Relaxed structures from a DFT study of these cases:
- a C dangling bond (backed by three Si) with added OH near the interface of SiO2 on the polar faces of 4H-SiC
- a C dangling bond (backed by three Si) near the interface of SiO2 on the polar faces of 4H-SiC

They can include metastable forms and reference structures, such as a clean host or a free molecule. Learned potentials proposed many of the starting structures, and made any amorphous part.

A periodic cell (C91H8O64Si120), relaxed in r2SCAN:
283
Lattice="11.0972 0 0 -0.4268 11.089 0 -0.8096 0.6209 25.9901" pbc="T T T"
C 4.056 4.658 0.494
C 3.158 7.652 0.604
C 7.951 1.07 0.742
C 4.934 1.651 0.653
C 0.968 5.327 0.727
C 6.161 6.886 0.702
C 8.277 9.056 0.704
C 2.308 10.586 0.746
C 10.845 0.15 0.757
C 1.881 2.408 0.757
C 10.002 3.083 0.786
C 7.026 3.914 0.781
C 9.18 6.089 0.813
C 0.187 8.312 0.823
C 5.298 9.839 0.779
Si 3.624 2.92 1.227
Si 2.749 5.88 1.158
Si 5.733 5.154 1.29
Si 4.87 8.106 1.322
Si 7.026 10.348 1.27
Si 1.457 0.688 1.377
Si 6.589 2.2 1.358
Si 0.599 3.604 1.382
Si 8.729 4.344 1.396
Si 7.854 7.344 1.353
Si 1.908 8.851 1.364
Si 9.979 9.539 1.382
Si 4.027 11.064 1.359
Si 9.625 1.397 1.493
Si -0.234 6.596 1.454
C 2.749 5.863 3.121
C 6.591 2.172 3.242
C 3.618 2.917 3.16
C 5.725 5.131 3.194
C 7.876 7.339 3.235
C 4.876 8.09 3.212
C 1.911 8.825 3.246
C 7.032 10.331 3.191
C 4.032 11.053 3.24
C 1.467 0.687 3.258
C 9.599 1.407 3.329
C 0.615 3.627 3.262
C 8.732 4.376 3.267
C -0.223 6.586 3.302
C 10.005 9.539 3.259
Si 5.306 3.407 3.844
Si 2.339 4.144 3.818
Si 4.446 6.36 3.822
Si 6.589 8.588 3.835
Si 6.168 0.448 3.862
Si 3.184 1.197 3.856
Si 0.208 1.913 3.921
Si 8.295 2.651 3.894
Si 10.442 4.858 3.899
Si 7.435 5.613 3.856
Si 1.498 7.088 3.855
Si 9.581 7.821 3.892
Si 3.611 9.325 3.872
Si 0.623 10.046 3.884
Si 8.725 10.77 3.898
C 5.311 3.396 5.746
C 2.342 4.14 5.733
C 7.441 5.611 5.749
C 4.453 6.358 5.729
C 6.589 8.58 5.736
C 6.169 0.432 5.755
C 3.183 1.188 5.761
C 0.2 1.911 5.796
C 8.296 2.646 5.774
C 10.441 4.862 5.776
C 1.493 7.087 5.751
C 9.584 7.823 5.774
C 3.61 9.319 5.765
C 0.622 10.044 5.778
C 8.724 10.769 5.779
Si 1.481 0.683 6.407
Si 9.579 1.409 6.39
Si 6.584 2.152 6.381
Si 3.612 2.908 6.389
Si 0.64 3.642 6.386
Si 8.726 4.375 6.379
Si 5.728 5.126 6.365
Si 2.762 5.858 6.385
Si -0.216 6.592 6.377
Si 7.864 7.342 6.367
Si 4.885 8.08 6.375
Si 1.908 8.812 6.394
Si 10.011 9.546 6.404
Si 7.014 10.292 6.398
Si 4.037 11.041 6.395
C 5.727 5.124 8.249
C 7.863 7.344 8.244
C 1.48 0.683 8.297
C 9.577 1.403 8.263
C 6.582 2.139 8.265
C 3.614 2.898 8.289
C 0.645 3.64 8.264
C 8.731 4.37 8.256
C 2.76 5.854 8.284
C -0.212 6.594 8.253
C 4.888 8.076 8.271
C 1.908 8.809 8.284
C 10.012 9.548 8.287
C 7.015 10.292 8.29
C 4.035 11.033 8.292
Si 6.993 3.87 8.846
Si 9.163 6.126 8.836
Si 7.875 0.929 8.923
Si 4.883 1.664 8.945
Si 1.911 2.413 8.931
Si 10.039 3.118 8.859
Si 4.034 4.62 8.925
Si 1.053 5.358 8.918
Si 6.165 6.843 8.897
Si 3.189 7.577 8.923
Si 0.199 8.313 8.909
Si 8.297 9.058 8.911
Si 5.31 9.796 8.928
Si 2.332 10.535 8.922
Si -0.664 11.278 8.916
C 10.051 3.103 10.721
C 6.985 3.857 10.698
C 9.163 6.127 10.685
C 7.879 0.93 10.835
C 1.908 2.418 10.838
C 4.039 4.618 10.833
C 1.052 5.351 10.828
C 6.167 6.838 10.794
C 3.194 7.576 10.83
C 0.194 8.304 10.8
C 8.297 9.053 10.806
C 5.311 9.792 10.833
C 2.327 10.532 10.811
C -0.667 11.283 10.809
C 4.881 1.659 10.875
Si 8.732 4.362 11.117
Si 1.473 0.683 11.421
Si 5.772 5.1 11.402
Si -0.257 6.569 11.409
Si 7.883 7.307 11.401
Si 1.898 8.807 11.43
Si 10.014 9.551 11.41
Si 9.588 1.433 11.466
Si 6.606 2.171 11.463
Si 3.602 2.909 11.509
Si 0.604 3.629 11.467
Si 2.765 5.852 11.466
Si 4.903 8.068 11.475
Si 7.022 10.286 11.452
Si 4.022 11.005 11.488
C 8.739 4.343 12.841
C 1.478 0.682 13.278
C 5.816 5.084 13.284
C -0.284 6.538 13.312
C 7.902 7.275 13.298
C 1.88 8.801 13.306
C 10.017 9.563 13.28
C 7.024 10.282 13.34
C 9.585 1.456 13.448
C 6.62 2.179 13.398
C 0.565 3.63 13.42
C 2.784 5.864 13.372
C 4.921 8.058 13.418
C 4.02 10.983 13.409
C 3.584 2.924 13.472
Si 7.637 5.443 13.816
Si 8.356 2.883 13.9
Si 10.196 4.797 13.868
Si 4.555 6.302 13.939
Si 1.422 7.077 13.911
Si 9.598 7.819 13.863
Si 0.619 10.049 13.899
Si 6.17 0.426 13.973
Si 3.165 1.15 13.974
Si 0.228 1.878 14.007
Si 5.348 3.415 13.976
Si 6.664 8.529 13.979
Si 3.558 9.218 14.046
Si 8.73 10.779 13.951
Si 2.248 4.198 14.051
C 8.72 4.412 15.167
H 1.259 7.152 15.358
O 9.541 7.947 15.495
O 0.674 10.214 15.546
O 6.055 0.406 15.587
O 2.963 1.028 15.607
O 5.51 3.622 15.609
O 4.791 6.162 15.57
O 6.99 8.561 15.613
O 8.734 10.516 15.585
O 0.437 1.664 15.668
O 1.994 4.476 15.667
O 3.333 8.935 15.664
Si 1.537 0.545 16.236
Si 8.488 9.003 16.152
H 8.7 4.452 16.253
Si 5.184 4.91 16.536
Si 6.229 0.712 17.148
H 10.405 1.74 17.084
Si 2.395 5.122 17.107
O 2.438 6.738 17.108
Si 3.086 8.23 17.121
O 7.45 1.755 17.305
O 3.877 4.562 17.421
O 6.273 5.271 17.669
O 8.756 8.933 17.72
O 4.891 1.409 17.752
O 4.55 8.152 17.793
O 1.228 11.493 17.835
O 10.018 1.498 17.937
O 6.098 10.371 17.867
O 2.101 9.094 18.072
O 1.49 4.552 18.321
Si 8.608 2.112 18.376
O 8.713 3.733 18.521
Si 5.587 9.039 18.644
O 8.942 6.439 18.698
Si 8.397 7.949 18.95
Si 1.48 10.31 18.943
Si 4.551 2.18 19.139
O 6.785 8.041 19.068
O 2.981 2.545 19.231
Si 5.876 5.013 19.262
O 5.474 3.456 19.404
Si 8.695 5.036 19.488
Si 1.874 3.643 19.623
O 0.06 9.995 19.638
H 4.829 5.908 19.744
O 8.165 1.384 19.756
O 4.85 9.537 19.979
O 7.222 5.192 20.145
O 0.512 2.945 20.157
O 2.499 10.647 20.179
O 4.959 1.144 20.304
O 9.077 8.527 20.284
O 9.792 4.817 20.646
Si 4.053 10.741 20.677
Si -0.985 9.643 20.819
O 2.455 4.554 20.857
Si 8.669 1.106 21.261
Si -0.519 3.542 21.273
O 9.248 10.92 21.32
O 9.524 2.412 21.706
O 1.032 6.583 21.659
Si 1.656 5.16 22.138
O -0.169 8.984 22.059
O 7.345 0.892 22.189
O 4.518 10.637 22.227
O 0.418 4.133 22.475
Si 0.28 7.575 22.701
Si 5.614 11.514 23.054
O 10.026 6.798 23.2
O 2.541 5.398 23.468
O 5.21 1.565 23.804
O 1.398 7.784 23.845
O 8.814 4.51 24.098
O 9.701 2.092 24.305
O 4.227 3.728 24.273
O 5.04 6.064 24.285
O 4.005 8.335 24.306
O 6.707 8.274 24.286
O 2.301 10.138 24.291
O 8.721 10.415 24.344
O 6.167 10.686 24.317
O -0.015 11.402 24.293
O 2.642 1.624 24.376
Si 9.604 5.913 24.474
Si 3.686 5.184 24.594
Si 2.458 8.594 24.729
Si 4.104 2.222 24.756
Si 5.333 7.564 24.826
Si 7.312 9.704 24.847
Si 10.048 0.625 24.884
H 9.958 9.214 24.877
Si 1.478 11.367 24.889
Si 8.755 3.182 25.049
O 7.406 2.192 25.334
O -0.089 5.665 25.294
O 8.541 6.776 25.354
O -0.43 8.781 25.376
H 0.988 3.04 25.652
H 6.245 4.518 25.676
H 4.455 10.471 25.677

A periodic cell (C91H8O64Si120, charge +1, net moment 1 μB), relaxed in r2SCAN:
283
Lattice="11.0972 0 0 -0.4268 11.089 0 -0.8096 0.6209 25.9901" pbc="T T T"
C 4.059 4.652 0.491
C 4.936 1.644 0.645
C 3.165 7.644 0.6
C 10.853 0.124 0.744
C 7.956 1.06 0.732
C 0.978 5.308 0.713
C 6.164 6.879 0.695
C 8.284 9.049 0.689
C 2.309 10.576 0.734
C 1.885 2.398 0.751
C 10.006 3.067 0.783
C 7.027 3.904 0.771
C 9.194 6.084 0.802
C 0.192 8.294 0.824
C 5.299 9.831 0.777
Si 3.627 2.914 1.222
Si 2.758 5.875 1.158
Si 5.734 5.147 1.284
Si 7.853 7.343 1.342
Si 4.874 8.1 1.32
Si 7.026 10.342 1.265
Si 1.457 0.676 1.369
Si 6.588 2.191 1.351
Si 0.599 3.586 1.382
Si 8.729 4.331 1.379
Si 1.921 8.844 1.36
Si 9.965 9.538 1.398
Si 4.027 11.059 1.351
Si 9.63 1.379 1.488
Si -0.229 6.575 1.466
C 2.751 5.858 3.118
C 6.594 2.164 3.235
C 3.62 2.911 3.155
C 5.727 5.124 3.188
C 7.88 7.332 3.225
C 4.877 8.084 3.208
C 1.909 8.82 3.239
C 7.034 10.324 3.186
C 4.032 11.047 3.234
C 1.468 0.681 3.252
C 9.602 1.4 3.324
C 0.618 3.622 3.258
C 8.735 4.374 3.253
C -0.218 6.584 3.302
C 10.001 9.536 3.267
Si 5.307 3.401 3.84
Si 2.342 4.139 3.816
Si 4.448 6.354 3.82
Si 6.589 8.583 3.832
Si 6.167 0.442 3.858
Si 3.184 1.192 3.852
Si 0.21 1.907 3.919
Si 8.296 2.647 3.887
Si 10.442 4.851 3.897
Si 7.435 5.608 3.851
Si 1.504 7.085 3.856
Si 9.578 7.818 3.896
Si 3.612 9.321 3.868
Si 0.622 10.044 3.885
Si 8.72 10.769 3.903
C 5.313 3.39 5.741
C 2.344 4.135 5.73
C 7.443 5.605 5.743
C 4.454 6.352 5.725
C 1.496 7.083 5.749
C 6.591 8.574 5.732
C 6.17 0.426 5.751
C 3.185 1.182 5.756
C 0.202 1.906 5.792
C 8.298 2.642 5.767
C 10.443 4.858 5.771
C 9.585 7.817 5.773
C 3.61 9.313 5.76
C 0.623 10.04 5.776
C 8.724 10.765 5.78
Si 1.484 0.678 6.407
Si 9.581 1.406 6.39
Si 6.587 2.146 6.379
Si 3.614 2.901 6.388
Si 0.642 3.637 6.385
Si 8.728 4.37 6.377
Si 5.73 5.119 6.362
Si 2.765 5.852 6.385
Si -0.214 6.587 6.377
Si 7.865 7.335 6.367
Si 4.886 8.074 6.374
Si 1.91 8.807 6.394
Si 10.013 9.541 6.405
Si 7.015 10.286 6.399
Si 4.038 11.035 6.393
C 5.727 5.119 8.245
C 7.863 7.34 8.241
C 1.48 0.679 8.295
C 9.577 1.399 8.262
C 6.582 2.134 8.261
C 3.614 2.893 8.286
C 0.645 3.636 8.262
C 8.731 4.365 8.252
C 2.761 5.849 8.282
C -0.211 6.589 8.251
C 4.888 8.071 8.268
C 1.909 8.805 8.283
C 10.012 9.544 8.286
C 7.015 10.287 8.289
C 4.036 11.029 8.289
Si 6.993 3.864 8.846
Si 9.165 6.121 8.836
Si 7.876 0.924 8.924
Si 4.885 1.658 8.947
Si 1.913 2.408 8.933
Si 10.041 3.114 8.86
Si 4.036 4.615 8.925
Si 1.056 5.353 8.92
Si 6.166 6.837 8.897
Si 3.191 7.572 8.924
Si 0.2 8.307 8.911
Si 8.299 9.052 8.912
Si 5.31 9.79 8.929
Si 2.334 10.529 8.923
Si -0.662 11.273 8.918
C 10.052 3.098 10.721
C 6.984 3.852 10.696
C 9.162 6.123 10.683
C 7.879 0.926 10.833
C 1.908 2.414 10.836
C 4.039 4.614 10.831
C 1.053 5.348 10.827
C 6.167 6.834 10.792
C 3.194 7.572 10.828
C 0.194 8.3 10.799
C 8.297 9.049 10.804
C 5.31 9.787 10.832
C 2.328 10.528 10.809
C -0.668 11.279 10.807
C 4.881 1.655 10.873
Si 8.729 4.361 11.118
Si 1.472 0.681 11.423
Si 5.77 5.098 11.405
Si -0.258 6.566 11.414
Si 7.881 7.304 11.404
Si 1.896 8.804 11.433
Si 10.012 9.548 11.413
Si 9.585 1.43 11.471
Si 6.605 2.168 11.466
Si 3.601 2.906 11.514
Si 0.603 3.627 11.472
Si 2.764 5.849 11.47
Si 4.901 8.065 11.479
Si 7.02 10.283 11.455
Si 4.021 11.002 11.491
C 8.742 4.335 12.841
C 1.478 0.678 13.276
C 5.818 5.079 13.283
C -0.284 6.534 13.312
C 7.903 7.269 13.297
C 1.88 8.796 13.304
C 10.018 9.558 13.28
C 7.024 10.277 13.34
C 9.585 1.45 13.447
C 6.621 2.174 13.397
C 0.566 3.626 13.419
C 2.785 5.859 13.373
C 4.921 8.053 13.417
C 4.02 10.979 13.408
C 3.584 2.921 13.471
Si 7.637 5.438 13.819
Si 8.355 2.879 13.905
Si 10.196 4.794 13.872
Si 4.555 6.298 13.943
Si 1.421 7.074 13.916
Si 9.597 7.815 13.868
Si 0.619 10.046 13.902
Si 6.169 0.423 13.978
Si 3.165 1.147 13.977
Si 0.227 1.874 14.011
Si 5.348 3.411 13.981
Si 6.663 8.526 13.983
Si 3.557 9.214 14.05
Si 8.729 10.775 13.955
Si 2.246 4.195 14.058
C 8.718 4.409 15.168
H 1.258 7.15 15.361
O 9.54 7.944 15.498
O 0.672 10.212 15.545
O 6.055 0.404 15.59
O 2.961 1.026 15.606
O 5.512 3.62 15.61
O 4.792 6.157 15.57
O 6.989 8.557 15.613
O 8.733 10.512 15.585
O 0.435 1.662 15.667
O 1.985 4.475 15.669
O 3.33 8.928 15.662
Si 1.535 0.544 16.238
Si 8.486 9 16.159
H 8.697 4.45 16.254
Si 5.181 4.906 16.542
H 10.404 1.744 17.105
Si 2.389 5.118 17.113
O 2.434 6.733 17.106
Si 3.082 8.226 17.124
Si 6.225 0.713 17.154
O 7.449 1.753 17.307
O 3.87 4.554 17.418
O 4.886 1.415 17.747
O 6.268 5.269 17.674
O 8.751 8.932 17.725
O 4.546 8.148 17.791
O 1.223 11.495 17.834
O 6.088 10.37 17.87
O 10.013 1.495 17.954
O 2.095 9.095 18.066
O 1.485 4.549 18.328
Si 8.601 2.115 18.383
O 8.711 3.737 18.519
Si 5.579 9.037 18.647
O 8.937 6.441 18.702
Si 1.47 10.308 18.939
Si 8.389 7.949 18.955
Si 4.545 2.181 19.139
O 6.778 8.04 19.072
O 2.975 2.543 19.236
Si 5.87 5.012 19.269
O 5.467 3.457 19.409
Si 8.69 5.037 19.489
Si 1.869 3.64 19.631
O 0.048 9.991 19.622
H 4.823 5.909 19.747
O 8.151 1.398 19.766
O 4.836 9.531 19.98
O 7.218 5.191 20.149
O 0.508 2.945 20.173
O 2.484 10.646 20.177
O 4.954 1.138 20.297
O 9.066 8.529 20.291
O 9.786 4.819 20.651
Si 4.037 10.739 20.669
Si -0.994 9.651 20.808
O 2.449 4.553 20.866
Si 8.66 1.109 21.266
Si -0.529 3.545 21.28
O 9.248 10.931 21.31
O 9.512 2.418 21.722
O 1.048 6.601 21.666
O -0.168 8.994 22.046
Si 1.654 5.167 22.14
O 7.339 0.874 22.197
O 4.488 10.641 22.224
O 0.403 4.155 22.484
Si 0.284 7.594 22.688
Si 5.596 11.504 23.045
O 10.033 6.81 23.207
O 2.536 5.418 23.474
O 5.22 1.579 23.794
O 1.345 7.802 23.889
O 8.796 4.511 24.119
O 9.728 2.09 24.32
O 4.215 3.727 24.268
O 5.054 6.052 24.287
O 4 8.309 24.29
O 6.724 8.26 24.292
O 2.315 10.133 24.293
O 8.644 10.482 24.283
O 6.097 10.65 24.317
O -0.006 11.406 24.261
O 2.645 1.621 24.368
Si 9.627 5.885 24.454
Si 3.688 5.186 24.586
Si 4.106 2.219 24.742
Si 2.464 8.589 24.723
Si 5.339 7.557 24.813
Si 7.299 9.722 24.82
Si 1.477 11.364 24.867
Si 9.623 11.677 24.853
Si 8.763 3.159 25.047
H 9.815 8.441 25.015
O 7.411 2.174 25.33
O -0.068 5.66 25.288
O 8.646 6.842 25.354
O -0.547 8.952 25.384
H 0.989 3.031 25.646
H 6.24 4.505 25.666
H 4.459 10.461 25.675

A periodic cell (C91H8O64Si120, charge +2), relaxed in r2SCAN:
283
Lattice="11.0972 0 0 -0.4268 11.089 0 -0.8096 0.6209 25.9901" pbc="T T T"
C 4.058 4.652 0.488
C 4.935 1.645 0.642
C 3.166 7.645 0.595
C 10.854 0.123 0.74
C 7.957 1.06 0.724
C 1.884 2.4 0.747
C 0.977 5.308 0.704
C 6.164 6.879 0.691
C 8.285 9.049 0.686
C 2.309 10.579 0.729
C 10.005 3.066 0.778
C 7.025 3.903 0.767
C 9.194 6.082 0.793
C 0.196 8.291 0.813
C 5.299 9.832 0.773
Si 3.626 2.916 1.218
Si 2.759 5.878 1.153
Si 6.584 2.192 1.347
Si 5.731 5.149 1.28
Si 7.849 7.346 1.339
Si 4.873 8.102 1.315
Si 7.023 10.344 1.26
Si 4.026 11.062 1.346
Si 1.456 0.678 1.366
Si 0.595 3.585 1.38
Si 8.726 4.33 1.375
Si 1.924 8.849 1.356
Si 9.96 9.542 1.396
Si 9.629 1.38 1.486
Si -0.234 6.577 1.465
C 2.75 5.859 3.114
C 1.468 0.682 3.25
C 6.595 2.163 3.231
C 3.619 2.911 3.152
C 8.735 4.374 3.249
C 5.727 5.124 3.185
C 7.88 7.331 3.222
C 4.877 8.084 3.205
C 1.909 8.821 3.236
C 7.035 10.324 3.182
C 4.032 11.047 3.231
C 9.602 1.4 3.322
C 0.617 3.623 3.255
C -0.219 6.585 3.299
C 10.003 9.534 3.264
Si 3.184 1.194 3.85
Si 5.305 3.402 3.837
Si 2.341 4.14 3.814
Si 7.433 5.608 3.849
Si 4.447 6.355 3.817
Si 6.587 8.584 3.829
Si 6.165 0.443 3.856
Si 0.209 1.908 3.917
Si 8.295 2.648 3.885
Si 10.44 4.851 3.895
Si 1.504 7.087 3.853
Si 9.575 7.819 3.895
Si 3.612 9.323 3.866
Si 0.623 10.046 3.883
Si 8.718 10.77 3.9
C 6.171 0.425 5.749
C 5.313 3.389 5.738
C 2.344 4.135 5.728
C 7.443 5.605 5.741
C 4.454 6.352 5.723
C 1.496 7.083 5.747
C 6.591 8.573 5.729
C 3.185 1.181 5.754
C 0.202 1.907 5.791
C 8.298 2.642 5.765
C 10.443 4.858 5.769
C 9.586 7.817 5.772
C 3.61 9.313 5.758
C 0.624 10.04 5.775
C 8.724 10.765 5.778
Si 1.485 0.677 6.406
Si 9.582 1.406 6.389
Si 6.587 2.145 6.378
Si 3.614 2.9 6.386
Si 0.642 3.636 6.383
Si 8.728 4.37 6.375
Si 5.731 5.118 6.361
Si 2.765 5.851 6.383
Si -0.213 6.587 6.376
Si 7.866 7.335 6.366
Si 4.887 8.073 6.372
Si 1.911 8.806 6.393
Si 10.014 9.541 6.404
Si 7.016 10.285 6.397
Si 4.039 11.034 6.392
C 5.727 5.119 8.244
C 7.862 7.34 8.24
C 1.48 0.679 8.294
C 9.577 1.399 8.262
C 6.582 2.133 8.261
C 3.614 2.893 8.285
C 0.645 3.636 8.262
C 8.731 4.365 8.251
C 2.761 5.849 8.28
C -0.211 6.589 8.25
C 4.888 8.071 8.266
C 1.909 8.805 8.282
C 10.012 9.544 8.286
C 7.015 10.287 8.287
C 4.036 11.029 8.288
Si 6.994 3.863 8.845
Si 9.166 6.12 8.836
Si 7.876 0.922 8.925
Si 4.885 1.657 8.948
Si 1.914 2.406 8.934
Si 10.041 3.113 8.862
Si 4.036 4.613 8.926
Si 1.058 5.353 8.921
Si 6.167 6.836 8.897
Si 3.192 7.571 8.925
Si 0.202 8.306 8.911
Si 8.3 9.051 8.913
Si 5.311 9.788 8.93
Si 2.335 10.528 8.924
Si -0.66 11.272 8.919
C 10.053 3.097 10.725
C 6.983 3.851 10.695
C 9.162 6.124 10.682
C 7.879 0.926 10.833
C 1.909 2.415 10.836
C 4.039 4.614 10.83
C 1.053 5.348 10.828
C 6.167 6.834 10.791
C 3.194 7.572 10.828
C 0.194 8.3 10.799
C 8.296 9.049 10.804
C 5.31 9.787 10.831
C 2.328 10.528 10.808
C -0.668 11.28 10.807
C 4.88 1.655 10.873
Si 8.723 4.366 11.119
Si 1.471 0.683 11.427
Si 5.768 5.1 11.408
Si -0.26 6.567 11.418
Si 7.879 7.306 11.407
Si 1.895 8.806 11.437
Si 10.011 9.549 11.417
Si 9.583 1.43 11.479
Si 6.603 2.169 11.471
Si 3.6 2.908 11.519
Si 0.603 3.629 11.478
Si 2.763 5.851 11.474
Si 4.9 8.066 11.483
Si 7.019 10.284 11.459
Si 4.019 11.004 11.496
C 8.749 4.328 12.842
C 1.48 0.677 13.277
C 5.822 5.076 13.282
C -0.282 6.532 13.314
C 7.906 7.266 13.297
C 1.881 8.795 13.305
C 10.019 9.556 13.281
C 7.025 10.275 13.341
C 9.587 1.448 13.449
C 6.622 2.172 13.399
C 0.569 3.624 13.42
C 2.787 5.858 13.374
C 4.924 8.052 13.417
C 4.021 10.976 13.409
C 3.587 2.92 13.473
Si 7.637 5.438 13.825
Si 8.355 2.878 13.912
Si 10.197 4.794 13.879
Si 4.556 6.298 13.95
Si 1.421 7.075 13.923
Si 9.597 7.816 13.875
Si 0.619 10.047 13.908
Si 6.168 0.422 13.986
Si 3.165 1.147 13.984
Si 0.229 1.874 14.019
Si 5.349 3.412 13.988
Si 6.663 8.525 13.989
Si 8.729 10.774 13.963
Si 2.246 4.197 14.066
Si 3.557 9.213 14.058
C 8.716 4.411 15.169
H 1.257 7.15 15.367
O 9.54 7.943 15.5
O 0.672 10.215 15.547
O 6.053 0.403 15.593
O 2.962 1.024 15.609
O 5.517 3.622 15.612
O 4.798 6.156 15.571
O 6.991 8.555 15.614
O 8.734 10.509 15.589
O 0.44 1.663 15.669
O 1.979 4.478 15.671
O 3.328 8.924 15.663
Si 1.536 0.544 16.247
Si 8.486 8.998 16.168
H 8.693 4.453 16.256
Si 5.182 4.906 16.551
H 10.415 1.761 17.124
Si 2.385 5.117 17.12
O 2.433 6.733 17.104
Si 3.082 8.225 17.132
Si 6.228 0.711 17.161
O 7.456 1.748 17.301
O 3.867 4.55 17.415
O 6.266 5.27 17.681
O 8.752 8.931 17.731
O 4.891 1.416 17.752
O 4.548 8.146 17.791
O 1.224 11.496 17.84
O 6.092 10.366 17.869
O 10.016 1.496 17.963
O 2.094 9.096 18.066
O 1.482 4.547 18.331
Si 8.601 2.116 18.386
O 8.707 3.738 18.516
O 8.937 6.439 18.702
Si 5.58 9.035 18.651
Si 1.468 10.306 18.945
Si 8.389 7.946 18.962
Si 4.546 2.18 19.144
O 6.778 8.038 19.075
O 2.974 2.541 19.234
Si 5.871 5.013 19.279
O 5.465 3.458 19.414
Si 8.69 5.036 19.49
Si 1.868 3.635 19.633
O 0.043 9.991 19.62
O 8.145 1.398 19.766
H 4.823 5.91 19.754
O 4.834 9.531 19.98
O 0.508 2.939 20.178
O 7.221 5.191 20.155
O 2.48 10.642 20.183
O 4.951 1.137 20.303
O 9.066 8.526 20.298
O 9.788 4.818 20.649
Si 4.035 10.737 20.671
Si -0.996 9.653 20.808
O 2.449 4.549 20.868
Si 8.658 1.11 21.265
Si -0.53 3.543 21.28
O 9.246 10.932 21.312
O 9.508 2.419 21.725
O 1.05 6.602 21.663
O -0.166 9 22.047
Si 1.651 5.165 22.137
O 7.339 0.873 22.2
O 4.487 10.635 22.227
O 0.398 4.158 22.487
Si 0.285 7.598 22.679
Si 5.595 11.502 23.041
O 10.032 6.816 23.203
O 2.531 5.418 23.476
O 5.22 1.574 23.796
O 1.34 7.805 23.89
O 8.793 4.513 24.117
O 9.725 2.087 24.318
O 4.22 3.729 24.267
O 5.056 6.05 24.286
O 4.002 8.309 24.286
O 6.728 8.257 24.291
O 2.321 10.137 24.292
O 8.649 10.474 24.284
O 6.097 10.65 24.318
O -0.005 11.404 24.259
O 2.641 1.628 24.367
Si 9.624 5.886 24.442
Si 3.688 5.186 24.577
Si 4.105 2.22 24.735
Si 2.465 8.591 24.713
Si 5.34 7.557 24.805
Si 7.298 9.721 24.813
Si 9.624 11.674 24.845
Si 1.479 11.366 24.859
Si 8.761 3.158 25.04
H 9.827 8.439 25.003
O 7.409 2.172 25.329
O -0.072 5.675 25.287
O 8.648 6.843 25.353
O -0.543 8.955 25.383
H 0.988 3.033 25.641
H 6.238 4.505 25.662
H 4.46 10.462 25.67
